Relaxed structures: Rb2OsF6

One point defect at a time was put into Rb2OsF6: F vacancy; F interstitial. The perfect cell has 27 atoms. Its lattice was held, and the atoms relaxed.

Rb2OsF6 (P-3m1), spin-polarized, relaxed in r2SCAN:
{"group": "P-3m1", "cell": {"a": 5.969, "c": 4.757}, "sites": [["F", "6i", 0.1582, 0.3164, 0.7755], ["Os", "1a", 0, 0, 0], ["Rb", "2d", "1/3", "2/3", 0.2909]]}

Rb2OsF6 (P-3m1), spin-polarized, relaxed in PBEsol:
{"group": "P-3m1", "cell": {"a": 5.96, "c": 4.791}, "sites": [["F", "6i", 0.1583, 0.3166, 0.7776], ["Os", "1a", 0, 0, 0], ["Rb", "2d", "1/3", "2/3", 0.2893]]}

A neutral F vacancy in Rb2OsF6 (P-3m1), 27-atom cell, spin-polarized, relaxed in r2SCAN:
26
Lattice="5.969 0 4.7567 -2.9845 5.1693 4.7567 -2.9845 -5.1693 4.7567" pbc="T T T"
F 1.308 -0.731 3.606
F -1.471 -0.865 3.666
F -0.058 1.701 3.724
Os -0.058 0.003 4.738
F -1.308 -4.493 5.617
F 4.324 0.915 5.727
F -2.744 3.43 5.654
F -0.047 -1.681 5.761
F 1.344 0.853 5.819
F -1.418 0.731 5.869
Rb -3.007 -1.836 6.111
Rb 2.981 -1.626 6.121
Rb 0.123 3.419 6.246
Rb 2.962 1.657 8.056
Rb -2.952 1.776 8.069
Rb -0.006 -3.435 8.193
F 1.294 -0.789 8.437
F 3.036 -3.53 8.53
F -1.497 -0.783 8.547
F -0.04 1.702 8.502
F 1.55 4.307 8.561
Os -5.88 -0.044 9.497
Os -0.016 0.039 9.569
F 1.464 0.84 10.593
F 0.015 -1.603 10.654
F -1.316 0.862 10.701

A neutral F vacancy in Rb2OsF6 (P-3m1), 27-atom cell, spin-polarized, relaxed in PBEsol:
26
Lattice="5.9596 0 4.7913 -2.9798 5.1612 4.7913 -2.9798 -5.1612 4.7913" pbc="T T T"
F -1.423 -0.837 3.659
F 1.386 -0.753 3.669
F -0.053 1.686 3.719
Os -0.04 0.015 4.756
F -1.379 -4.465 5.665
F -2.777 3.433 5.689
F -0.026 -1.639 5.804
F -1.458 0.77 5.848
F 4.347 0.923 5.771
F 1.34 0.846 5.86
Rb -2.975 -1.802 6.105
Rb 2.95 -1.659 6.156
Rb 0.097 3.42 6.279
Rb 2.958 1.612 8.132
Rb -2.923 1.782 8.151
Rb 0.001 -3.41 8.267
F 3.011 -3.534 8.574
F -1.474 -0.774 8.618
F 1.365 -0.822 8.569
F -0.024 1.643 8.559
F 1.552 4.292 8.608
Os -5.903 -0.044 9.555
Os -0.016 0.026 9.663
F 1.432 0.81 10.718
F -1.39 0.871 10.749
F 0.008 -1.572 10.783

A neutral F interstitial in Rb2OsF6 (P-3m1), 27-atom cell, spin-polarized, relaxed in r2SCAN:
28
Lattice="5.969 0 4.7567 -2.9845 5.1693 4.7567 -2.9845 -5.1693 4.7567" pbc="T T T"
F 0.092 1.431 3.725
F 1.518 -0.921 3.83
F -1.415 -0.918 3.891
F -1.517 3.73 4.29
Os 0.071 -0.093 4.873
F -1.352 -4.353 5.737
F 1.552 0.731 5.867
F -1.349 0.752 5.924
F 0.074 -1.641 5.995
F 4.746 0.559 6.003
F -2.999 3.728 6.081
Rb 3.121 -1.846 6.271
Rb 0.189 3.365 6.336
Rb -2.99 -1.668 6.406
Rb 3.074 1.593 8.082
Rb 0.024 -3.575 8.201
Rb -2.806 1.77 8.175
F 1.382 -0.875 8.373
F 0.032 1.594 8.466
F -1.421 -0.941 8.636
F 1.626 4.243 8.591
F 2.648 -3.353 9.021
Os 0.1 -0.057 9.517
Os -5.824 -0.039 9.522
F 1.646 0.85 10.318
F 0.145 -1.719 10.575
F -1.213 0.769 10.646
F 0.845 0.333 12.562

A neutral F interstitial in Rb2OsF6 (P-3m1), 27-atom cell, spin-polarized, relaxed in PBEsol:
28
Lattice="5.9596 0 4.7913 -2.9798 5.1612 4.7913 -2.9798 -5.1612 4.7913" pbc="T T T"
F 0.099 1.47 3.784
F -1.374 -0.916 3.93
F 1.486 -0.916 3.869
F -1.525 3.729 4.311
Os 0.077 -0.081 4.919
F -1.355 -4.357 5.793
F 1.526 0.759 5.914
F 0.08 -1.657 6.026
F -1.311 0.761 5.979
F 4.713 0.533 6.062
F -2.996 3.683 6.113
Rb 3.138 -1.856 6.312
Rb 0.161 3.41 6.372
Rb -2.966 -1.698 6.455
Rb 3.074 1.604 8.144
Rb 0.037 -3.574 8.245
Rb -2.82 1.747 8.291
F 1.392 -0.877 8.405
F 0.037 1.555 8.49
F 1.599 4.227 8.649
F -1.402 -0.913 8.671
F 2.614 -3.353 9.127
Os 0.109 -0.06 9.566
Os -5.832 -0.048 9.598
F 1.65 0.813 10.38
F 0.157 -1.683 10.643
F -1.208 0.775 10.702
F 0.84 0.364 12.662
